Relaxed structures from a DFT study of these cases:
- Mo(C6H6)2 adsorbed on a full inhibitor layer of acetic acid (bound by AcOH → C2H3O2* + ½ H2; 7.4 per nm²) on bare W(110)
- the reaction [C2H3O2]* + Mo(C6H6)2 → [C2H3O2]Mo(C6H6)* + C6H6 at a full inhibitor layer of acetic acid (bound by AcOH → C2H3O2* + ½ H2; 7.4 per nm²) on bare W(110)
- the reaction Mo(C6H6)2 → C12H11Mo* + H* (by C-H scission) at a full inhibitor layer of acetic acid (bound by AcOH → C2H3O2* + ½ H2; 7.4 per nm²) on bare W(110)
- the reaction Mo(C6H6)2 → Mo(C6H6)* + C6H6* at a full inhibitor layer of acetic acid (bound by AcOH → C2H3O2* + ½ H2; 7.4 per nm²) on bare W(110)
- Mo(C6H6)2 adsorbed on a full inhibitor layer of acetic acid (bound by AcOH → C2H3O2* + ½ H2; 7.4 per nm²), less one molecule per cell, on bare W(110)
- the reaction [C2H3O2]* + Mo(C6H6)2 → [C2H3O2]Mo(C6H6)* + C6H6 at a full inhibitor layer of acetic acid (bound by AcOH → C2H3O2* + ½ H2; 7.4 per nm²), less one molecule per cell, on bare W(110)
- the reaction Mo(C6H6)2 → C12H11Mo* + H* (by C-H scission) at a full inhibitor layer of acetic acid (bound by AcOH → C2H3O2* + ½ H2; 7.4 per nm²), less one molecule per cell, on bare W(110)
- the reaction Mo(C6H6)2 → Mo(C6H6)* + C6H6* at a full inhibitor layer of acetic acid (bound by AcOH → C2H3O2* + ½ H2; 7.4 per nm²), less one molecule per cell, on bare W(110)

They can include metastable forms and reference structures, such as a clean host or a free molecule. Learned potentials proposed many of the starting structures, and made any amorphous part.

A slab (C32H42MoO20W84), relaxed in r2SCAN+rVV10 with the first 42 atoms held:
179
Lattice="12.9382 0 0 -5.9863 11.47 0 0 0 30" pbc="T T F"
W 3.862 0.273 6
W 11.586 0.819 6
W 6.373 1.365 6
W 1.159 1.912 6
W 8.883 2.458 6
W 3.669 3.004 6
W -1.545 3.55 6
W 6.179 4.096 6
W 0.965 4.643 6
W 8.69 5.189 6
W 3.476 5.735 6
W -1.738 6.281 6
W 5.986 6.827 6
W 0.772 7.374 6
W 8.497 7.92 6
W 3.283 8.466 6
W -1.931 9.012 6
W 5.793 9.558 6
W 0.579 10.104 6
W -4.635 10.651 6
W 3.09 11.197 6
W 0 0 8.235
W 7.724 0.546 8.235
W 2.51 1.092 8.235
W 10.235 1.639 8.235
W 5.021 2.185 8.235
W -0.193 2.731 8.235
W 7.531 3.277 8.235
W 2.317 3.823 8.235
W 10.042 4.37 8.235
W 4.828 4.916 8.235
W -0.386 5.462 8.235
W 7.338 6.008 8.235
W 2.124 6.554 8.235
W -3.09 7.101 8.235
W 4.635 7.647 8.235
W -0.579 8.193 8.235
W 7.145 8.739 8.235
W 1.931 9.285 8.235
W -3.283 9.832 8.235
W 4.441 10.378 8.235
W -0.772 10.924 8.235
W 3.858 0.273 10.468
W 11.591 0.817 10.47
W 6.375 1.364 10.484
W 1.156 1.919 10.472
W 8.887 2.456 10.467
W 3.671 3.005 10.459
W -1.552 3.548 10.467
W 6.18 4.088 10.467
W 0.967 4.639 10.467
W 8.683 5.189 10.462
W 3.478 5.734 10.468
W -1.736 6.283 10.463
W 5.973 6.812 10.451
W 0.772 7.37 10.479
W 8.495 7.923 10.457
W 3.278 8.465 10.464
W -1.928 9.015 10.452
W 5.798 9.562 10.463
W 0.578 10.109 10.465
W -4.62 10.671 10.454
W 3.093 11.194 10.458
W 7.154 8.749 12.535
W 12.93 -0.001 12.68
W 7.736 0.534 12.685
W 2.528 1.079 12.678
W 10.219 1.647 12.678
W 5.012 2.199 12.686
W -0.18 2.724 12.679
W 7.511 3.293 12.674
W 2.317 3.837 12.686
W 10.035 4.359 12.67
W 4.812 4.936 12.68
W -0.414 5.466 12.664
W 7.345 6.013 12.658
W 2.116 6.55 12.673
W -3.11 7.114 12.654
W 4.676 7.653 12.663
W -0.591 8.191 12.681
W 1.957 9.267 12.666
W -3.293 9.83 12.683
W 4.449 10.368 12.683
W -0.756 10.9 12.663
O 7.298 3.222 14.747
O -0.471 5.678 14.732
O -3.295 7.011 14.733
O 1.969 9.03 14.74
O -0.552 10.965 14.728
O 7.501 0.335 14.772
O 2.517 0.821 14.757
O 10.241 1.901 14.756
O 5.232 2.382 14.77
O 0.046 2.851 14.763
O 2.107 3.706 14.751
O 9.992 4.119 14.754
O 4.884 5.229 14.752
O 7.533 6.301 14.761
O 2.138 6.806 14.767
O 4.792 7.46 14.766
O -0.664 7.899 14.758
O -3.294 10.066 14.761
O 4.625 10.504 14.755
O 6.726 11.257 14.778
C 8.576 6.725 15.342
C -0.654 6.774 15.339
C 0.501 11.307 15.342
C 6.25 2.853 15.354
C 10.104 3.009 15.351
C 1.089 3.263 15.353
C 4.88 6.341 15.354
C 2.092 7.931 15.35
C 5.657 10.901 15.362
C -3.358 11.181 15.355
C 6.252 2.982 16.845
C 10.097 3.009 16.848
C 1.112 3.236 16.849
C 5.01 6.316 16.845
C -0.873 6.703 16.815
C 8.52 6.964 16.821
C 2.193 7.988 16.843
C 0.504 11.093 16.823
C 5.633 10.917 16.86
C -3.321 11.183 16.85
H -1.677 5.993 17.014
H 7.662 7.601 17.046
H 0.114 10.096 17.025
H 6.559 3.993 17.111
H 6.006 5.957 17.096
H 3.002 8.67 17.111
H 12.064 0.373 17.228
H 3.144 0.623 17.211
H 9.774 2.039 17.224
H 0.68 2.302 17.21
H 11.115 3.2 17.2
H 2.133 3.347 17.21
H 9.449 3.801 17.221
H 0.504 4.062 17.229
H -3.507 7.444 17.165
H -1.126 7.678 17.226
H 6.228 10.082 17.241
H -2.796 10.299 17.208
H 4.611 10.821 17.219
H -4.348 11.162 17.229
H 1.506 11.204 17.233
H 5.811 0.333 17.299
H 6.991 2.299 17.268
H 5.267 2.772 17.257
H 4.288 5.615 17.267
H 0.024 6.328 17.31
H 2.373 7.002 17.262
H 4.872 7.308 17.267
H 1.272 8.393 17.262
H 8.379 6.019 17.353
H -1.488 10.547 19.344
H -3.463 9.021 19.514
C -1.344 9.499 19.581
C -2.464 8.634 19.678
H 0.816 9.661 19.742
C -0.038 8.996 19.807
C -2.276 7.267 20.001
H -3.133 6.608 20.085
C 0.148 7.629 20.13
C -0.97 6.765 20.228
H 1.147 7.248 20.314
H -0.828 5.721 20.486
Mo -1.309 8.525 21.633
H -1.784 11.337 22.751
H -3.764 9.821 22.933
C -1.647 10.297 23.02
C -2.769 9.437 23.122
H 0.514 10.448 23.174
C -0.344 9.793 23.259
H -3.445 7.415 23.535
C -2.588 8.074 23.463
C -0.163 8.429 23.6
C -1.285 7.57 23.701
H 0.833 8.043 23.777
H -1.146 6.526 23.957

A slab (C32H42MoO20W84), relaxed in r2SCAN+rVV10 with the first 42 atoms held:
179
Lattice="12.9382 0 0 -5.9863 11.47 0 0 0 30" pbc="T T F"
W 3.862 0.273 6
W 11.586 0.819 6
W 6.373 1.365 6
W 1.159 1.912 6
W 8.883 2.458 6
W 3.669 3.004 6
W -1.545 3.55 6
W 6.179 4.096 6
W 0.965 4.643 6
W 8.69 5.189 6
W 3.476 5.735 6
W -1.738 6.281 6
W 5.986 6.827 6
W 0.772 7.374 6
W 8.497 7.92 6
W 3.283 8.466 6
W -1.931 9.012 6
W 5.793 9.558 6
W 0.579 10.104 6
W -4.635 10.651 6
W 3.09 11.197 6
W 0 0 8.235
W 7.724 0.546 8.235
W 2.51 1.092 8.235
W 10.235 1.639 8.235
W 5.021 2.185 8.235
W -0.193 2.731 8.235
W 7.531 3.277 8.235
W 2.317 3.823 8.235
W 10.042 4.37 8.235
W 4.828 4.916 8.235
W -0.386 5.462 8.235
W 7.338 6.008 8.235
W 2.124 6.554 8.235
W -3.09 7.101 8.235
W 4.635 7.647 8.235
W -0.579 8.193 8.235
W 7.145 8.739 8.235
W 1.931 9.285 8.235
W -3.283 9.832 8.235
W 4.441 10.378 8.235
W -0.772 10.924 8.235
W -4.615 10.68 10.442
W 3.86 0.273 10.468
W 11.591 0.817 10.467
W 6.374 1.361 10.484
W 1.155 1.921 10.472
W 8.884 2.453 10.463
W 3.669 3.003 10.456
W -1.556 3.548 10.464
W 6.178 4.087 10.474
W 0.964 4.637 10.468
W 8.679 5.19 10.465
W 3.477 5.73 10.471
W -1.74 6.284 10.465
W 5.972 6.813 10.459
W 0.77 7.367 10.479
W 8.497 7.925 10.461
W 3.28 8.46 10.467
W -1.927 9.014 10.453
W 5.8 9.565 10.463
W 0.579 10.105 10.463
W 3.093 11.19 10.455
W 7.178 8.794 12.53
W 12.928 0 12.68
W 7.736 0.52 12.685
W 2.53 1.083 12.681
W 10.217 1.645 12.672
W 5.007 2.184 12.693
W -0.187 2.73 12.679
W 7.506 3.274 12.672
W 2.309 3.83 12.695
W 10.028 4.357 12.663
W 4.793 4.91 12.684
W -0.425 5.461 12.666
W 7.37 5.977 12.68
W 2.107 6.545 12.673
W -3.108 7.123 12.674
W 4.641 7.644 12.682
W -0.592 8.189 12.683
W 1.963 9.26 12.661
W -3.296 9.831 12.68
W 4.451 10.376 12.686
W -0.747 10.897 12.666
H 6.393 7.449 13.49
O 10.239 1.894 14.739
O 7.301 3.175 14.736
O 9.99 4.109 14.746
O -0.481 5.675 14.73
O -3.295 6.98 14.742
O 1.977 9.022 14.73
O -3.293 10.064 14.743
O 4.63 10.509 14.741
O -0.544 10.949 14.726
O 7.508 0.316 14.767
O 2.501 0.814 14.758
O 5.23 2.355 14.765
O 0.031 2.851 14.757
O 2.094 3.697 14.751
O 4.87 5.193 14.756
O 7.616 6.062 14.797
O 2.095 6.796 14.767
O 4.666 7.416 14.808
O -0.66 7.896 14.76
O 6.723 11.269 14.757
C 10.101 2.999 15.343
C -0.639 6.772 15.342
C 2.102 7.925 15.345
C 0.51 11.29 15.343
C 6.253 2.818 15.35
C 1.073 3.259 15.354
C 4.836 6.298 15.378
C 8.627 6.557 15.375
C 5.659 10.912 15.359
C -3.388 11.17 15.354
C 6.257 2.955 16.838
C 10.094 2.982 16.838
C 1.09 3.231 16.848
C -0.789 6.701 16.828
C 2.291 7.998 16.828
C 5.643 10.913 16.844
C -3.397 11.132 16.846
C 0.515 11.08 16.823
C 5.05 6.27 16.856
C 8.596 6.693 16.857
H 6.069 5.933 17.033
H 3.156 8.636 17.024
H 0.143 10.076 17.024
H 6.545 3.975 17.083
H -1.513 5.922 17.07
H 12.194 0.291 17.232
H 9.713 2.029 17.201
H 0.695 2.28 17.205
H 11.122 3.095 17.191
H 2.103 3.384 17.215
H 9.501 3.809 17.225
H 0.445 4.028 17.227
H -3.381 7.016 17.241
H 7.833 7.426 17.173
H -1.112 7.658 17.234
H 6.125 9.994 17.22
H -2.602 10.47 17.192
H -4.346 10.707 17.188
H 4.619 10.936 17.212
H 1.514 11.209 17.235
H 5.808 0.307 17.296
H 2.715 0.659 17.262
H 7.011 2.294 17.268
H 5.277 2.734 17.257
H 4.37 5.555 17.324
H 8.314 5.74 17.31
H 0.164 6.417 17.278
H 2.451 7.012 17.254
H 4.957 7.257 17.297
H 1.426 8.466 17.295
C 6.899 8.691 18.948
H 6.804 5.028 19.014
H -3.875 8.925 19.019
H 4.756 8.576 19.337
C 8.133 9.02 19.577
H 9.176 5.467 19.679
C 5.732 8.821 19.754
C 7.036 5.323 20.028
C 8.38 5.575 20.405
H 4.961 5.312 20.675
Mo 7.147 7.429 20.848
C -4.722 9.443 20.933
C 5.988 5.487 20.971
C 5.778 9.242 21.112
H -3.766 9.659 21.399
C 8.677 6.005 21.722
H 4.876 9.311 21.711
C 7.03 9.55 21.7
H -3.238 6.218 22.005
C 6.284 5.908 22.292
C 7.627 6.179 22.665
H 7.081 9.847 22.74
H 5.484 6.05 23.008
H 7.852 6.531 23.664

A slab (C32H42MoO20W84, net moment 0.7 μB), relaxed in r2SCAN+rVV10 with the first 42 atoms held:
179
Lattice="12.9382 0 0 -5.9863 11.47 0 0 0 30" pbc="T T F"
W 3.862 0.273 6
W 11.586 0.819 6
W 6.373 1.365 6
W 1.159 1.912 6
W 8.883 2.458 6
W 3.669 3.004 6
W -1.545 3.55 6
W 6.179 4.096 6
W 0.965 4.643 6
W 8.69 5.189 6
W 3.476 5.735 6
W -1.738 6.281 6
W 5.986 6.827 6
W 0.772 7.374 6
W 8.497 7.92 6
W 3.283 8.466 6
W -1.931 9.012 6
W 5.793 9.558 6
W 0.579 10.104 6
W -4.635 10.651 6
W 3.09 11.197 6
W 0 0 8.235
W 7.724 0.546 8.235
W 2.51 1.092 8.235
W 10.235 1.639 8.235
W 5.021 2.185 8.235
W -0.193 2.731 8.235
W 7.531 3.277 8.235
W 2.317 3.823 8.235
W 10.042 4.37 8.235
W 4.828 4.916 8.235
W -0.386 5.462 8.235
W 7.338 6.008 8.235
W 2.124 6.554 8.235
W -3.09 7.101 8.235
W 4.635 7.647 8.235
W -0.579 8.193 8.235
W 7.145 8.739 8.235
W 1.931 9.285 8.235
W -3.283 9.832 8.235
W 4.441 10.378 8.235
W -0.772 10.924 8.235
W -4.614 10.679 10.442
W 3.86 0.274 10.468
W 11.591 0.818 10.467
W 6.373 1.361 10.484
W 1.155 1.921 10.472
W 8.884 2.453 10.463
W 3.669 3.003 10.456
W -1.556 3.549 10.464
W 6.177 4.087 10.474
W 0.964 4.637 10.468
W 8.679 5.189 10.466
W 3.477 5.73 10.471
W -1.74 6.284 10.465
W 5.972 6.813 10.459
W 0.77 7.367 10.479
W 8.497 7.925 10.461
W 3.28 8.46 10.467
W -1.927 9.014 10.453
W 5.8 9.565 10.463
W 0.579 10.105 10.464
W 3.093 11.19 10.455
W 7.177 8.794 12.531
W 12.928 -0.001 12.68
W 7.736 0.52 12.684
W 2.53 1.084 12.68
W 10.217 1.646 12.672
W 5.007 2.184 12.694
W -0.186 2.73 12.679
W 7.506 3.274 12.671
W 2.308 3.83 12.695
W 10.028 4.358 12.663
W 4.793 4.911 12.684
W -0.425 5.462 12.666
W 7.369 5.977 12.679
W 2.107 6.545 12.673
W -3.108 7.123 12.673
W 4.64 7.645 12.683
W -0.593 8.189 12.683
W 1.963 9.26 12.661
W -3.297 9.83 12.68
W 4.45 10.376 12.685
W -0.747 10.897 12.666
H 6.393 7.45 13.492
O 10.239 1.894 14.74
O 7.303 3.177 14.735
O 9.992 4.109 14.748
O -0.482 5.674 14.732
O -3.297 6.982 14.745
O 1.975 9.022 14.731
O -3.292 10.065 14.745
O 4.628 10.511 14.741
O -0.544 10.95 14.727
O 7.509 0.317 14.768
O 2.502 0.816 14.758
O 5.231 2.357 14.769
O 0.031 2.851 14.757
O 2.094 3.697 14.752
O 4.866 5.194 14.758
O 7.613 6.064 14.801
O 2.093 6.796 14.769
O 4.664 7.418 14.811
O -0.662 7.897 14.762
O 6.721 11.271 14.762
C 10.101 2.999 15.344
C -0.643 6.771 15.343
C 2.096 7.925 15.346
C 0.509 11.293 15.343
C 6.255 2.821 15.351
C 1.072 3.26 15.354
C 4.829 6.299 15.379
C 8.624 6.561 15.375
C 5.654 10.917 15.359
C -3.385 11.172 15.353
C 6.263 2.964 16.838
C 10.096 2.98 16.839
C 1.087 3.235 16.849
C -0.801 6.7 16.829
C 2.274 7.998 16.83
C 5.627 10.929 16.846
C -3.392 11.137 16.846
C 0.512 11.087 16.824
C 5.035 6.268 16.86
C 8.591 6.705 16.859
H 6.057 5.941 17.039
H 3.131 8.642 17.035
H 0.138 10.084 17.027
H 6.561 3.983 17.077
H -1.531 5.926 17.065
H 12.191 0.298 17.233
H 9.697 2.033 17.2
H 0.693 2.283 17.207
H 11.127 3.071 17.191
H 2.099 3.39 17.217
H 9.518 3.816 17.229
H 0.44 4.031 17.224
H -3.391 7.053 17.237
H 7.813 7.419 17.168
H -1.119 7.659 17.234
H 6.082 10.004 17.233
H -2.606 10.466 17.193
H -4.347 10.728 17.189
H 4.598 10.979 17.199
H 1.51 11.215 17.237
H 5.805 0.317 17.294
H 2.733 0.664 17.259
H 7.012 2.298 17.269
H 5.282 2.752 17.26
H 4.361 5.542 17.319
H 8.337 5.747 17.317
H 0.148 6.408 17.283
H 2.436 7.012 17.257
H 4.927 7.251 17.306
H 1.401 8.459 17.29
H 6.827 5.074 19.008
C 6.855 8.691 19.003
H -3.911 8.871 19.003
H 4.722 8.635 19.454
C 8.118 8.996 19.588
H 9.178 5.498 19.752
C 5.715 8.861 19.84
C 7.03 5.34 20.036
C 8.362 5.585 20.459
H 4.935 5.343 20.612
C 5.952 5.501 20.947
Mo 7.128 7.437 20.888
C -4.685 9.426 20.939
C 5.814 9.283 21.196
H -3.71 9.621 21.374
C 7.093 9.561 21.742
C 8.619 5.995 21.793
H 4.935 9.37 21.827
H 9.632 6.207 22.109
C 6.207 5.904 22.283
C 7.54 6.157 22.704
H 7.185 9.85 22.782
H 5.385 6.048 22.972
H 7.732 6.499 23.714

A slab (C26H36MoO20W84), relaxed in r2SCAN+rVV10 with the first 42 atoms held:
167
Lattice="12.9382 0 0 -5.9863 11.47 0 0 0 30" pbc="T T F"
W 3.862 0.273 6
W 11.586 0.819 6
W 6.373 1.365 6
W 1.159 1.912 6
W 8.883 2.458 6
W 3.669 3.004 6
W -1.545 3.55 6
W 6.179 4.096 6
W 0.965 4.643 6
W 8.69 5.189 6
W 3.476 5.735 6
W -1.738 6.281 6
W 5.986 6.827 6
W 0.772 7.374 6
W 8.497 7.92 6
W 3.283 8.466 6
W -1.931 9.012 6
W 5.793 9.558 6
W 0.579 10.104 6
W -4.635 10.651 6
W 3.09 11.197 6
W 0 0 8.235
W 7.724 0.546 8.235
W 2.51 1.092 8.235
W 10.235 1.639 8.235
W 5.021 2.185 8.235
W -0.193 2.731 8.235
W 7.531 3.277 8.235
W 2.317 3.823 8.235
W 10.042 4.37 8.235
W 4.828 4.916 8.235
W -0.386 5.462 8.235
W 7.338 6.008 8.235
W 2.124 6.554 8.235
W -3.09 7.101 8.235
W 4.635 7.647 8.235
W -0.579 8.193 8.235
W 7.145 8.739 8.235
W 1.931 9.285 8.235
W -3.283 9.832 8.235
W 4.441 10.378 8.235
W -0.772 10.924 8.235
W 3.864 0.27 10.471
W 11.592 0.819 10.468
W 6.38 1.364 10.489
W 1.158 1.918 10.47
W 8.887 2.457 10.469
W 3.673 3.003 10.457
W -1.553 3.549 10.467
W 6.179 4.089 10.469
W 0.967 4.638 10.47
W 8.681 5.191 10.463
W 3.475 5.733 10.468
W -1.738 6.282 10.465
W 5.97 6.814 10.451
W 0.763 7.361 10.471
W 8.494 7.923 10.457
W 3.276 8.463 10.464
W -1.928 9.012 10.455
W 5.799 9.565 10.461
W 0.581 10.105 10.473
W -4.617 10.671 10.453
W 3.096 11.202 10.458
W 7.151 8.756 12.535
W 1.958 9.262 12.608
W 0.001 0.004 12.677
W 7.734 0.544 12.697
W 2.537 1.075 12.677
W 10.219 1.651 12.682
W 5.015 2.203 12.687
W -0.178 2.723 12.681
W 7.509 3.296 12.68
W 2.319 3.82 12.684
W 10.029 4.363 12.671
W 4.809 4.936 12.675
W -0.421 5.466 12.673
W 7.337 6.019 12.656
W 2.11 6.543 12.69
W -3.116 7.114 12.658
W 4.667 7.656 12.657
W -0.594 8.183 12.684
W -3.292 9.827 12.688
W 4.461 10.387 12.674
W -0.752 10.9 12.671
H 2.971 9.093 14.536
O 2.119 3.672 14.736
O 9.984 4.124 14.75
O -0.506 5.675 14.746
O 2.119 6.586 14.745
O -3.31 7.009 14.733
H 1.145 9.113 14.739
O -0.583 11.009 14.747
O 7.474 0.364 14.801
O 2.525 0.819 14.751
O 10.243 1.909 14.756
O 5.223 2.41 14.771
O 0.046 2.852 14.758
O 7.287 3.251 14.752
O 4.878 5.232 14.757
O 7.517 6.304 14.76
O 4.772 7.465 14.763
O -0.69 7.894 14.763
O -3.298 10.064 14.764
O 4.657 10.538 14.751
O 6.757 11.274 14.775
C 2.118 8.912 15.239
C 1.094 3.256 15.348
C 8.561 6.723 15.344
C 6.23 2.904 15.358
C 10.102 3.017 15.352
C 4.861 6.346 15.351
C -0.681 6.772 15.357
C 5.691 10.922 15.365
C -3.362 11.181 15.357
C 0.446 11.395 15.375
C 2.141 7.496 15.637
H 2.255 9.602 16.065
C 10.099 3.02 16.847
C 6.202 3.093 16.842
C 1.112 3.27 16.84
C 4.98 6.334 16.846
C -0.882 6.723 16.837
C 8.503 6.96 16.822
O 2.188 7.19 16.868
C 5.669 10.922 16.861
C -3.348 11.19 16.852
C 0.413 11.256 16.868
H 7.676 7.639 17.04
H 6.572 4.091 17.074
H -1.633 5.965 17.064
H 6.004 6.092 17.125
H 0.211 10.212 17.117
H 12.091 0.376 17.241
H 3.008 0.675 17.221
H 9.801 2.045 17.229
H 0.616 2.382 17.234
H 5.195 2.965 17.234
H 11.112 3.239 17.197
H 2.134 3.341 17.209
H 9.434 3.798 17.22
H 0.568 4.154 17.183
H -3.508 7.398 17.175
H -1.196 7.695 17.21
H 6.274 10.089 17.233
H -2.74 10.367 17.225
H 4.65 10.806 17.225
H -4.371 11.055 17.213
H 7.342 0.094 17.315
H 5.58 0.38 17.274
H 6.88 2.383 17.318
H 4.374 5.492 17.258
H 0.052 6.44 17.331
H 4.76 7.328 17.266
H 8.314 6.023 17.352
Mo 3.024 6.507 18.563
H 1.067 4.508 19.525
H 3.456 3.741 19.635
C 1.841 5.201 19.831
C 3.202 4.761 19.895
C 1.504 6.55 20.148
H 0.479 6.889 20.063
H 5.259 5.371 20.237
C 4.221 5.681 20.26
C 3.9 7.04 20.522
C 2.541 7.476 20.456
H 2.307 8.524 20.598
H 4.686 7.754 20.732

A slab (C26H36MoO20W84, net moment 0.5 μB), relaxed in r2SCAN+rVV10 with the first 42 atoms held:
167
Lattice="12.9382 0 0 -5.9863 11.47 0 0 0 30" pbc="T T F"
W 3.862 0.273 6
W 11.586 0.819 6
W 6.373 1.365 6
W 1.159 1.912 6
W 8.883 2.458 6
W 3.669 3.004 6
W -1.545 3.55 6
W 6.179 4.096 6
W 0.965 4.643 6
W 8.69 5.189 6
W 3.476 5.735 6
W -1.738 6.281 6
W 5.986 6.827 6
W 0.772 7.374 6
W 8.497 7.92 6
W 3.283 8.466 6
W -1.931 9.012 6
W 5.793 9.558 6
W 0.579 10.104 6
W -4.635 10.651 6
W 3.09 11.197 6
W 0 0 8.235
W 7.724 0.546 8.235
W 2.51 1.092 8.235
W 10.235 1.639 8.235
W 5.021 2.185 8.235
W -0.193 2.731 8.235
W 7.531 3.277 8.235
W 2.317 3.823 8.235
W 10.042 4.37 8.235
W 4.828 4.916 8.235
W -0.386 5.462 8.235
W 7.338 6.008 8.235
W 2.124 6.554 8.235
W -3.09 7.101 8.235
W 4.635 7.647 8.235
W -0.579 8.193 8.235
W 7.145 8.739 8.235
W 1.931 9.285 8.235
W -3.283 9.832 8.235
W 4.441 10.378 8.235
W -0.772 10.924 8.235
W 3.864 0.27 10.472
W 11.592 0.82 10.468
W 6.38 1.364 10.489
W 1.158 1.918 10.47
W 8.887 2.457 10.469
W 3.672 3.003 10.457
W -1.553 3.549 10.467
W 6.179 4.089 10.468
W 0.967 4.638 10.47
W 8.681 5.191 10.463
W 3.474 5.733 10.469
W -1.738 6.282 10.465
W 5.97 6.814 10.45
W 0.764 7.36 10.473
W 8.494 7.923 10.457
W 3.277 8.464 10.462
W -1.928 9.012 10.455
W 5.8 9.565 10.461
W 0.581 10.105 10.472
W -4.617 10.671 10.454
W 3.097 11.202 10.458
W 7.151 8.757 12.535
W 1.958 9.262 12.606
W 0.001 0.004 12.678
W 7.735 0.544 12.697
W 2.538 1.075 12.678
W 10.219 1.651 12.682
W 5.015 2.202 12.687
W -0.179 2.723 12.681
W 7.509 3.297 12.679
W 2.319 3.821 12.685
W 10.029 4.363 12.671
W 4.807 4.935 12.674
W -0.42 5.466 12.673
W 7.336 6.02 12.655
W 2.111 6.543 12.688
W -3.117 7.114 12.659
W 4.666 7.656 12.655
W -0.594 8.182 12.685
W -3.292 9.826 12.688
W 4.461 10.387 12.675
W -0.751 10.899 12.67
H 2.974 9.092 14.53
O 2.117 3.673 14.74
O -0.507 5.674 14.748
O -3.311 7.008 14.736
H 1.148 9.114 14.729
O -0.583 11.009 14.748
O 7.474 0.366 14.803
O 2.525 0.819 14.752
O 10.242 1.909 14.756
O 5.224 2.409 14.772
O 0.045 2.85 14.758
O 7.288 3.252 14.753
O 9.983 4.124 14.751
O 4.878 5.231 14.756
O 7.515 6.304 14.762
O 2.122 6.591 14.764
O 4.775 7.465 14.765
O -0.688 7.893 14.765
O -3.298 10.064 14.766
O 4.655 10.537 14.753
O 6.755 11.276 14.778
C 2.12 8.92 15.234
C 1.092 3.255 15.349
C 4.863 6.345 15.348
C 8.559 6.723 15.345
C 6.231 2.903 15.357
C 10.1 3.017 15.353
C -0.682 6.77 15.357
C 5.69 10.922 15.366
C -3.363 11.181 15.358
C 0.445 11.397 15.376
C 2.144 7.508 15.64
H 2.255 9.618 16.053
C 10.094 3.018 16.848
C 6.205 3.091 16.842
C 1.104 3.269 16.842
C 4.982 6.327 16.844
C -0.887 6.721 16.837
C 8.5 6.959 16.824
O 2.188 7.22 16.882
C 5.666 10.922 16.863
C -3.348 11.19 16.853
C 0.411 11.257 16.869
H 7.671 7.636 17.042
H 6.578 4.087 17.075
H -1.642 5.966 17.061
H 6.005 6.085 17.126
H 0.211 10.213 17.116
H 12.086 0.378 17.242
H 3.006 0.676 17.221
H 9.789 2.045 17.227
H 0.621 2.372 17.233
H 5.197 2.964 17.234
H 11.108 3.23 17.2
H 2.124 3.354 17.214
H 9.432 3.799 17.22
H 0.542 4.143 17.182
H 4.374 5.483 17.247
H -3.512 7.4 17.177
H -1.198 7.695 17.21
H 6.272 10.09 17.234
H -2.738 10.369 17.226
H 4.647 10.804 17.225
H -4.371 11.053 17.215
H 7.34 0.096 17.316
H 5.577 0.38 17.275
H 6.881 2.379 17.318
H 0.045 6.434 17.332
H 4.761 7.32 17.266
H 8.313 6.021 17.353
Mo 3.027 6.502 18.561
H 1.074 4.517 19.523
H 3.458 3.74 19.626
C 1.85 5.204 19.838
C 3.21 4.76 19.895
H 0.502 6.905 20.055
H 5.274 5.365 20.197
C 4.237 5.677 20.245
C 1.522 6.556 20.156
C 3.925 7.039 20.503
C 2.565 7.478 20.452
H 2.336 8.526 20.6
H 4.717 7.754 20.687
